Relaxed point defects in RbPrO2 (R-3m)

Each is one defect in a periodic cell, named by the atoms that it adds and removes. Nearby atoms may have rearranged, and its site needn't be the most stable one. Unless it was free, the lattice is the bulk crystal's, which may come from another functional.

Pr in place of one O atom (O23Pr13Rb12, charge -2, atomic moments summing to 0.6 μB), loosely relaxed in r2SCAN:
48
Lattice="-7.3695 2.1274 -6.5721 -1.8424 -7.4458 -6.5721 -9.2118 1.0637 6.5721" pbc="T T T"
Pr -9.21 -3.153 -9.894
O -5.423 -5.316 -8.657
O -7.316 -2.048 -8.629
Pr -9.172 -5.347 -8.163
Rb -14.828 -4.242 -6.626
Rb -9.241 -1.122 -6.596
Rb -7.407 2.111 -6.553
Rb -7.085 -4.072 -6.458
Rb -11.43 -4.04 -6.49
O -7.345 -0.107 -4.654
O -3.758 -6.325 -4.632
O -16.498 -3.146 -4.622
O -7.328 -6.416 -4.496
O -5.483 -3.17 -4.51
O -9.224 -3.114 -4.467
O -11.053 0.003 -4.513
O -12.936 -3.161 -4.441
Pr -9.207 -5.304 -3.476
Pr -5.471 1.032 -3.411
Pr -12.889 -5.319 -3.268
Pr -5.496 -5.334 -3.299
Pr -14.778 -2.151 -3.266
Pr -11.05 -2.115 -3.264
Pr -7.365 -2.08 -3.288
Pr -3.676 -2.134 -3.321
Pr -12.893 1.065 -3.28
Pr -9.235 1.053 -3.333
O -11.033 -4.265 -2.126
O -7.382 -4.261 -2.141
O -3.754 -4.168 -2.098
O -5.468 -1.161 -2.115
O -9.245 -1.144 -2.07
O -1.85 -1.073 -2.085
O -12.887 -1.047 -2.068
O -14.74 2.147 -2.133
O -11.159 2.142 -2.096
Rb -9.243 -3.268 -0.035
Rb -12.819 -3.18 -0.01
Rb -5.549 -3.173 -0.029
Rb -3.745 0.022 -0.048
Rb -14.673 0.051 -0.022
Rb -10.956 0.052 -0.035
Rb -7.391 -0.324 0.111
O -11.015 -2.158 2.036
O -12.838 1.07 2.004
O -7.377 -2.162 2.098
O -9.26 1.025 2.113
Pr -9.211 -1.07 3.313

Pr in place of one Rb atom (O24Pr13Rb11, charge +2), loosely relaxed in r2SCAN:
48
Lattice="-7.3695 2.1274 -6.5721 -1.8424 -7.4458 -6.5721 -9.2118 1.0637 6.5721" pbc="T T T"
Pr -9.203 -3.193 -9.955
O -9.21 -5.317 -8.763
O -11.068 -2.196 -8.756
O -5.611 -5.279 -8.736
O -7.375 -2.219 -8.738
Rb -14.608 -4.264 -6.559
Rb -11.035 -4.278 -6.574
Rb -7.418 -4.279 -6.641
Rb -9.275 -1.178 -6.591
Rb -5.481 -1.143 -6.573
O -3.457 -6.516 -4.869
O -16.798 -3.324 -4.869
O -7.374 0.241 -4.853
O -5.487 -3.172 -4.48
O -7.441 -6.41 -4.398
O -12.831 -3.222 -4.397
O -9.272 -3.236 -4.39
O -11.136 -0.046 -4.434
Pr -9.179 1.083 -3.374
Pr -5.526 1.064 -3.382
Pr -5.577 -5.312 -3.313
Pr -7.379 -2.156 -3.324
Pr -3.739 -2.15 -3.282
Pr -14.695 -2.105 -3.302
Pr -11.045 -2.087 -3.261
Pr -12.852 1.06 -3.26
Pr -12.897 -5.327 -3.192
Pr -9.244 -5.341 -3.207
O -9.153 -1.021 -2.184
O -5.593 -1.04 -2.173
O -10.983 2.156 -2.179
O -7.295 -4.207 -2.146
O -12.939 -1.083 -2.102
O -11.046 -4.519 -1.703
O -1.614 -0.933 -1.694
O -14.963 2.259 -1.707
Rb -5.531 -3.193 -0.005
Rb -12.941 -3.111 -0.007
Rb -9.152 -3.075 0.018
Rb -7.386 0.027 -0.002
Rb -3.814 0.01 -0.018
Rb -11.01 0.021 0.062
O -7.357 -2.056 2.177
O -11.051 -2.033 2.164
O -12.808 1.026 2.16
O -9.216 1.062 2.184
Pr -9.219 -1.061 3.375
Pr -9.212 1.062 6.562

Pr in place of one Rb atom (O24Pr13Rb11, charge +3, atomic moments summing to 0.8 μB), loosely relaxed in r2SCAN:
48
Lattice="-7.3695 2.1274 -6.5721 -1.8424 -7.4458 -6.5721 -9.2118 1.0637 6.5721" pbc="T T T"
Pr -9.225 -3.205 -9.987
O -9.183 -5.3 -8.771
O -5.612 -5.271 -8.757
O -11.059 -2.203 -8.752
O -7.372 -2.221 -8.764
Rb -14.608 -4.263 -6.565
Rb -11.037 -4.283 -6.575
Rb -7.412 -4.273 -6.614
Rb -9.274 -1.183 -6.584
Rb -5.479 -1.149 -6.573
O -3.458 -6.522 -4.864
O -16.807 -3.324 -4.87
O -7.376 0.251 -4.855
O -5.483 -3.168 -4.465
O -7.438 -6.408 -4.395
O -12.83 -3.231 -4.397
O -9.274 -3.241 -4.389
O -11.133 -0.041 -4.429
Pr -9.198 1.07 -3.384
Pr -5.542 1.059 -3.417
Pr -5.572 -5.315 -3.318
Pr -7.388 -2.154 -3.331
Pr -14.673 -2.092 -3.339
Pr -11.038 -2.083 -3.257
Pr -12.857 1.063 -3.252
Pr -12.887 -5.317 -3.156
Pr -9.221 -5.329 -3.192
Pr -3.755 -2.167 -3.242
O -7.294 -4.205 -2.151
O -9.154 -1.016 -2.183
O -5.591 -1.029 -2.176
O -10.984 2.153 -2.182
O -12.942 -1.088 -2.113
O -11.044 -4.522 -1.711
O -1.606 -0.933 -1.698
O -14.964 2.26 -1.712
Pr -11.056 -6.376 -0.011
Rb -5.528 -3.191 -0.004
Rb -12.944 -3.113 -0.005
Rb -9.153 -3.075 0.009
Rb -11.016 0.021 0.038
Rb -7.387 0.03 -0.002
Rb -3.812 0.01 -0.013
O -7.364 -2.053 2.174
O -11.053 -2.034 2.186
O -12.813 1.015 2.184
O -9.244 1.047 2.196
Pr -9.198 -1.053 3.405

One Rb vacancy (O46Pr23Rb22, charge -1), relaxed in r2SCAN:
91
Lattice="11.0542 -2.1274 6.5721 9.2118 9.5732 0 0 2.1274 13.1443" pbc="T T T"
O 7.376 4.255 2.093
O 1.885 1.088 2.165
O 9.212 7.401 2.163
Pr 5.528 -1.065 3.286
Pr 3.691 2.129 3.323
Pr 7.38 2.122 3.295
Pr 5.538 5.319 3.286
Pr 9.213 5.318 3.316
Pr 11.041 8.519 3.265
O 3.695 -0.012 4.505
O 7.375 -0.007 4.487
O 5.549 3.202 4.505
O 9.222 3.166 4.498
O 7.358 6.38 4.502
O 11.07 6.377 4.503
O 14.745 6.374 4.472
O 9.213 9.573 4.49
Rb 9.29 0.929 6.573
Rb 12.826 0.936 6.573
Rb 5.563 1.049 6.578
Rb 1.843 1.063 6.574
Rb 7.386 4.229 6.586
Rb 11.064 4.225 6.572
Rb 14.75 4.242 6.563
Rb 3.685 4.261 6.582
Rb 9.217 7.443 6.573
Rb 12.93 7.435 6.56
Rb 16.73 7.438 6.569
O 3.697 2.139 8.641
O 7.376 8.495 8.639
O 11.049 8.495 8.637
O 14.768 8.503 8.65
O 9.174 -1.042 8.735
O 7.368 2.118 8.671
O 11.055 2.122 8.659
O 14.739 2.12 8.667
O 5.526 5.315 8.663
O 9.215 5.315 8.661
O 12.898 5.313 8.656
O 16.59 5.316 8.654
Pr 11.055 -0.018 9.836
Pr 14.746 6.381 9.848
Pr 18.442 6.392 9.835
Pr 12.895 9.571 9.823
Pr 7.372 0.001 9.893
Pr 1.825 3.179 9.881
Pr 5.521 3.19 9.868
Pr 9.208 3.183 9.861
Pr 12.899 3.185 9.86
Pr 7.368 6.386 9.856
Pr 11.059 6.388 9.855
Pr 9.212 9.589 9.88
O 5.528 7.451 11.049
O 12.899 7.453 11.045
O 11.093 10.613 10.981
O 5.499 1.068 11.066
O 9.218 1.076 11.079
O 12.891 1.076 11.077
O 3.677 4.255 11.061
O 7.369 4.258 11.06
O 11.052 4.256 11.055
O 14.741 4.255 11.053
O 9.212 7.449 11.057
O 16.57 7.432 11.075
Rb 3.537 2.133 13.148
Rb 11.049 2.128 13.143
Rb 9.203 5.345 13.144
Rb 12.881 5.342 13.13
Rb 16.582 5.31 13.134
Rb 14.704 8.522 13.137
Rb 18.424 8.508 13.142
Rb 7.441 8.635 13.142
Rb 10.976 8.642 13.143
Rb 7.337 2.136 13.155
Rb 5.517 5.329 13.153
O 11.054 -0.002 15.226
O 5.522 3.197 15.244
O 9.197 3.194 15.213
O 12.909 3.191 15.214
O 11.045 6.405 15.218
O 14.718 6.369 15.211
O 12.892 9.578 15.229
O 16.573 9.583 15.211
Pr 11.054 4.253 16.399
Pr 14.729 4.252 16.43
Pr 12.887 7.449 16.421
Pr 16.576 7.442 16.393
Pr 9.226 1.052 16.451
O 11.055 2.17 17.553
O 12.891 5.315 17.622
O 18.382 8.483 17.551
